Relaxed point defects in MgHgZn2S4 (I-42m)

Each is one defect in a periodic cell, named by the atoms that it adds and removes. Nearby atoms may have rearranged, and its site needn't be the most stable one. Unless it was free, the lattice is the bulk crystal's, which may come from another functional.

One interstitial P atom (Hg6Mg6PS24Zn12, charge -3), loosely relaxed in r2SCAN:
49
Lattice="2.7721 -8.3163 -5.6687 2.7721 8.3163 -5.6687 8.3163 -2.7721 5.6687" pbc="T T T"
Zn 5.494 -2.772 -8.613
S 6.956 -1.45 -7.263
S 4.074 1.45 -7.278
S 4.174 -4.104 -7.215
Hg 5.568 -5.697 -5.774
Mg 8.255 -2.803 -5.706
Hg 5.514 0.069 -5.714
Mg 8.187 2.923 -5.495
Hg 5.601 5.535 -5.526
S 4.164 -1.544 -4.251
S 4.099 -7.045 -4.16
S 12.436 -4.182 -4.231
S 6.86 -4.098 -4.207
S 9.636 -1.497 -4.241
S 4.09 4.062 -4.159
S 6.915 1.447 -4.087
S 2.07 1.263 -3.796
S 9.035 -6.826 -3.504
Zn 2.763 -5.555 -2.891
Zn 5.499 -2.806 -2.898
Zn 11.078 -2.813 -2.928
Zn 5.581 -8.295 -2.813
Zn 8.357 -0.042 -2.823
Zn 5.457 2.733 -2.797
Zn 3.116 -0.266 -2.626
Zn 7.932 -5.25 -2.504
S 10.042 1.332 -2.026
S 6.812 -1.429 -1.701
S 4.156 -4.218 -1.552
S 6.853 4.273 -1.617
S 9.841 -9.756 -1.527
S 9.676 -4.037 -1.469
S 1.421 -1.429 -1.507
S 6.601 -6.84 -1.278
S 4.461 1.209 -1.33
Hg 7.922 2.458 -0.268
Mg 11.106 -5.49 -0.178
Hg 8.311 -8.304 -0.082
Mg 10.947 0.023 -0.064
Mg 11.087 5.437 -0.022
Hg 8.651 -2.358 0.189
Mg 6.024 0.035 0.214
P 8.582 0.282 0.554
S 9.903 -6.881 1.347
S 6.966 -4.025 1.429
S 4.288 -1.279 1.542
Zn 8.463 -5.445 2.577
Zn 5.625 -2.715 2.829
Zn 8.161 0.278 2.792

One interstitial P atom (Hg6Mg6PS24Zn12, charge -1), relaxed in r2SCAN:
49
Lattice="2.7721 -8.3163 -5.6687 2.7721 8.3163 -5.6687 8.3163 -2.7721 5.6687" pbc="T T T"
Zn 5.58 -2.631 -8.593
Zn 5.531 2.839 -8.356
Zn 8.64 -0.325 -8.239
S 3.997 -3.881 -7.447
S 7.004 -1.513 -7.076
S 4.098 1.447 -7.126
Mg 8.295 2.705 -5.693
Hg 5.386 -5.106 -5.622
Mg 8.4 -2.802 -5.593
Hg 5.555 -0.017 -5.607
Mg 2.76 2.801 -5.631
P 3.612 -6.384 -4.561
S 4.888 -8.06 -4.482
S 12.517 -3.984 -4.178
S 4.082 -1.435 -4.103
S 9.656 -1.382 -4.08
S 6.966 1.462 -4.091
S 4.101 4.158 -4.139
S 7.054 -4.033 -4.033
Zn 11.054 2.713 -2.878
Zn 8.313 -5.558 -2.783
Zn 5.537 -2.745 -2.787
Zn 11.083 -2.734 -2.799
Zn 8.28 0.025 -2.777
Zn 2.752 0.057 -2.81
Zn 5.488 2.787 -2.806
Zn 8.424 5.295 -2.82
S 1.315 -1.409 -1.672
S 6.942 -6.94 -1.465
S 4.231 -4.173 -1.467
S 9.72 -4.156 -1.512
S 6.781 -1.234 -1.487
S 9.736 1.346 -1.496
S 4.086 1.481 -1.515
S 6.889 4.15 -1.491
Hg 8.495 -8.425 0.045
Mg 11.076 -5.521 -0.016
Hg 2.755 -2.672 0.019
Hg 8.241 -2.696 -0.012
Mg 5.3 0.061 0.039
Hg 8.314 2.745 0.12
S 9.739 -6.835 1.54
S 6.92 -4.322 1.458
S 9.721 -1.308 1.533
S 6.778 1.325 1.522
S 4.442 -1.6 1.589
Zn 8.267 0.023 2.808
S 6.951 -1.504 4.013
Mg 8.338 -2.801 5.526

One interstitial P atom (Hg6Mg6PS24Zn12, charge +1), loosely relaxed in r2SCAN:
49
Lattice="2.7721 -8.3163 -5.6687 2.7721 8.3163 -5.6687 8.3163 -2.7721 5.6687" pbc="T T T"
Zn 5.517 2.762 -8.451
Zn 8.347 -0.007 -8.44
Zn 5.75 -2.899 -8.273
S 4.005 1.509 -7.158
S 7.003 -1.377 -7.099
S 4.227 -4.207 -7.05
Mg 8.296 -2.837 -5.689
Hg 5.4 0.036 -5.689
Mg 8.321 2.767 -5.654
Mg 2.873 -2.789 -5.626
Hg 11.116 0.001 -5.584
Mg 2.731 8.102 -5.554
Hg 5.564 -5.736 -5.482
S 4.054 4.185 -4.259
S 9.663 -1.559 -4.194
S 6.948 1.411 -4.194
S 7.033 -4.165 -4.088
S 4.157 -1.462 -4.064
S 4.016 -7.111 -4.038
S 9.822 -7 -3.754
S 12.469 -4.297 -3.769
Zn 5.389 2.711 -3.069
Zn 8.308 -0.07 -2.984
Zn 5.604 -2.789 -2.787
Zn 2.827 -0.045 -2.766
Zn 10.963 -2.711 -2.68
Zn 8.292 -5.455 -2.638
S 6.572 4.503 -2.024
S 9.781 1.281 -1.859
S 6.908 -6.904 -1.477
S 4.24 -4.23 -1.538
S 1.341 -1.367 -1.51
S 6.945 -1.311 -1.532
S 4.277 1.368 -1.516
S 9.731 -9.917 -1.389
S 9.767 -4.2 -1.387
Hg 7.94 3.105 -0.786
Hg 2.907 -2.72 0.007
Mg 5.726 0.131 -0.013
Mg 10.876 0.148 -0.019
Hg 8.338 -2.678 0.091
P 8.892 2.148 1.116
S 9.839 -6.896 1.515
S 6.893 -4.189 1.513
S 4.299 -1.139 1.467
S 9.826 -1.346 1.634
Zn 8.395 -5.538 2.747
Zn 5.618 -2.631 2.669
Zn 8.459 -0.243 3.158

One interstitial P atom (Hg6Mg6PS24Zn12, charge +3), loosely relaxed in r2SCAN:
49
Lattice="2.7721 -8.3163 -5.6687 2.7721 8.3163 -5.6687 8.3163 -2.7721 5.6687" pbc="T T T"
Zn 5.958 -2.642 -8.396
Zn 5.504 2.794 -8.441
S 4.045 -4.036 -7.506
S 4.041 1.535 -7.12
S 7.065 -1.294 -7.03
Hg 5.415 0.116 -5.584
Hg 11.026 0.107 -5.596
Mg 8.306 2.774 -5.638
Mg 8.271 -2.763 -5.531
Hg 5.696 -5.975 -5.393
S 4.176 4.242 -4.196
S 3.955 -7.099 -4.06
S 6.926 -4.177 -4.13
S 4.122 -1.482 -4.139
S 9.702 -1.479 -4.125
S 6.976 1.457 -4.083
S 12.385 -4.267 -3.937
Zn 8.286 -0.107 -2.936
Zn 5.456 2.803 -2.928
Zn 5.571 -8.274 -2.776
Zn 5.517 -2.812 -2.828
Zn 2.78 -0.096 -2.829
Zn 8.284 -5.439 -2.714
Zn 10.993 -2.667 -2.629
S 9.883 1.206 -1.706
S 6.884 -1.357 -1.576
S 4.206 1.352 -1.58
S 6.681 4.398 -1.644
S 6.892 -6.837 -1.519
S 4.225 -4.24 -1.533
S 9.71 -4.161 -1.458
S 1.346 -1.37 -1.514
S 9.622 -9.885 -1.367
Hg 8.305 2.818 -1.196
Mg 5.669 0.073 -0.098
Mg 11.1 -5.503 -0.043
Hg 8.204 -2.765 0.043
Hg 2.985 -2.67 -0.039
Mg 11.042 5.371 0.021
Mg 11.005 0.092 0.152
S 9.846 -6.886 1.484
S 4.292 -1.134 1.505
S 6.846 -4.215 1.598
S 9.755 -1.425 1.577
S 7.044 1.411 1.699
P 9.129 1.954 1.785
Zn 8.457 -5.522 2.731
Zn 5.509 -2.664 2.743
Zn 8.256 -0.458 2.984

One interstitial P atom (Hg6Mg6PS24Zn12, charge -2, atomic moments summing to 0.6 μB), loosely relaxed in r2SCAN:
49
Lattice="2.7721 -8.3163 -5.6687 2.7721 8.3163 -5.6687 8.3163 -2.7721 5.6687" pbc="T T T"
Zn 5.503 -2.749 -8.571
Zn 5.524 2.76 -8.519
S 6.959 -1.407 -7.253
S 4.218 -4.126 -7.176
S 4.028 1.527 -7.197
Mg 2.831 -2.748 -5.773
Hg 5.592 -5.679 -5.673
Mg 8.263 -2.733 -5.702
Hg 5.499 0.087 -5.748
Hg 5.577 5.472 -5.564
Mg 2.834 8.189 -5.648
Mg 8.215 2.861 -5.543
S 6.994 -4.135 -4.182
S 12.489 -4.102 -4.153
S 4.214 -1.526 -4.2
S 9.668 -1.466 -4.229
S 4.028 4.057 -4.156
S 4.113 -7.029 -4.119
S 6.918 1.439 -4.1
S 9.074 -7.208 -3.388
Zn 5.567 -2.863 -2.885
Zn 11.12 -2.737 -2.882
Zn 8.371 -0.014 -2.88
Zn 5.622 -8.299 -2.82
Zn 5.469 2.765 -2.838
Zn 3.017 -0.224 -2.706
Zn 8.188 -5.345 -2.613
S 9.935 1.37 -1.92
S 6.881 -1.434 -1.677
S 6.791 4.393 -1.701
S 4.193 -4.23 -1.559
S 9.884 -9.842 -1.491
S 9.781 -4.09 -1.494
S 1.414 -1.443 -1.528
S 4.379 1.25 -1.43
S 6.694 -6.834 -1.341
Hg 7.93 2.819 -0.238
Hg 8.352 -8.331 -0.121
Mg 10.812 0.079 -0.002
Hg 8.434 -2.491 0.073
Mg 5.897 0.041 0.103
P 8.334 0.64 0.568
S 9.877 -6.899 1.388
S 6.926 -4.098 1.462
S 4.246 -1.31 1.464
S 10.082 -1.578 1.742
Zn 8.445 -5.491 2.617
Zn 5.638 -2.662 2.782
Zn 8.441 0.025 2.836

One interstitial P atom (Hg6Mg6PS24Zn12, atomic moments summing to 0.5 μB), loosely relaxed in r2SCAN:
49
Lattice="2.7721 -8.3163 -5.6687 2.7721 8.3163 -5.6687 8.3163 -2.7721 5.6687" pbc="T T T"
Zn 5.57 -2.645 -8.591
Zn 5.434 2.868 -8.32
Zn 8.569 -0.348 -8.192
S 3.982 -3.887 -7.43
S 6.969 -1.537 -7.06
S 4.077 1.43 -7.121
Hg 5.546 -5.155 -5.921
Mg 8.313 2.728 -5.67
Mg 8.358 -2.835 -5.566
Hg 11.187 -0.071 -5.59
Hg 5.558 0.008 -5.593
Mg 2.751 2.798 -5.621
S 4.867 -7.94 -4.465
P 3.724 -6.255 -4.509
S 12.536 -3.978 -4.168
S 6.963 -4.123 -4.074
S 4.082 -1.447 -4.123
S 9.633 -1.415 -4.076
S 6.981 1.463 -4.093
S 4.104 4.147 -4.12
Zn 11.036 2.735 -2.852
Zn 8.287 -5.591 -2.803
Zn 5.518 -2.761 -2.809
Zn 11.07 -2.749 -2.798
Zn 2.754 0.018 -2.836
Zn 8.286 0.02 -2.783
Zn 5.546 2.808 -2.812
Zn 8.426 5.372 -2.78
S 9.757 -9.768 -1.576
S 1.348 -1.425 -1.632
S 4.156 1.415 -1.56
S 6.907 -6.948 -1.471
S 4.222 -4.195 -1.478
S 9.69 -4.175 -1.543
S 6.804 -1.282 -1.52
S 9.734 1.34 -1.494
S 6.895 4.186 -1.479
Mg 11.043 -5.498 -0.019
Hg 2.791 -2.718 0.044
Hg 8.261 -2.715 -0.007
Mg 5.404 0.025 0.014
Hg 8.329 2.763 0.095
S 9.718 -6.815 1.549
S 6.907 -4.272 1.498
S 9.724 -1.323 1.548
S 6.801 1.328 1.514
S 4.406 -1.529 1.609
Zn 8.268 0.018 2.795
Mg 8.34 -2.841 5.518

One interstitial P atom (Hg6Mg6PS24Zn12, charge +2, atomic moments summing to 0.6 μB), loosely relaxed in r2SCAN:
49
Lattice="2.7721 -8.3163 -5.6687 2.7721 8.3163 -5.6687 8.3163 -2.7721 5.6687" pbc="T T T"
Zn 5.394 -2.844 -8.773
S 6.836 -1.301 -7.473
S 4.261 1.281 -7.454
S 4.097 -4.094 -7.348
P 6.169 0.604 -6.854
Hg 5.596 -5.431 -5.806
Mg 8.262 -2.607 -5.705
Mg 2.934 2.681 -5.694
S 4.144 -6.924 -4.326
S 12.498 -4.105 -4.327
Hg 5.607 0.026 -4.349
S 6.985 -4.039 -4.226
S 9.688 -1.356 -4.213
S 4.163 4.102 -4.183
S 3.962 -1.604 -4.045
S 7.245 1.657 -3.796
Zn 5.69 -8.201 -3.121
Zn 2.864 -5.397 -3.114
Zn 11 -2.906 -3.074
Zn 8.335 -5.518 -2.97
Zn 5.571 -2.895 -2.777
Zn 2.665 0.025 -2.811
Zn 8.514 -0.051 -2.695
Zn 5.538 2.943 -2.715
S 6.906 -6.859 -1.673
S 9.722 -4.173 -1.653
S 4.162 -4.258 -1.562
S 6.915 -1.367 -1.599
S 1.277 -1.342 -1.593
S 4.215 1.343 -1.617
S 9.943 1.294 -1.498
S 6.863 4.387 -1.514
Hg 8.378 -8.299 -0.157
Mg 11.069 -5.528 -0.195
Hg 8.28 2.719 -0.172
Mg 5.535 -5.616 -0.106
Hg 2.744 -2.722 -0.09
Mg 5.573 -0.001 -0.105
Hg 8.299 -2.824 0.01
S 9.746 -6.811 1.398
S 4.253 -1.354 1.411
S 9.796 -1.348 1.436
S 6.881 1.347 1.418
S 6.837 -4.256 1.467
Zn 8.326 0.009 2.688
Zn 8.305 -5.541 2.753
Zn 5.566 -2.761 2.75
S 7.005 -1.407 3.984
Mg 8.291 -2.721 5.544
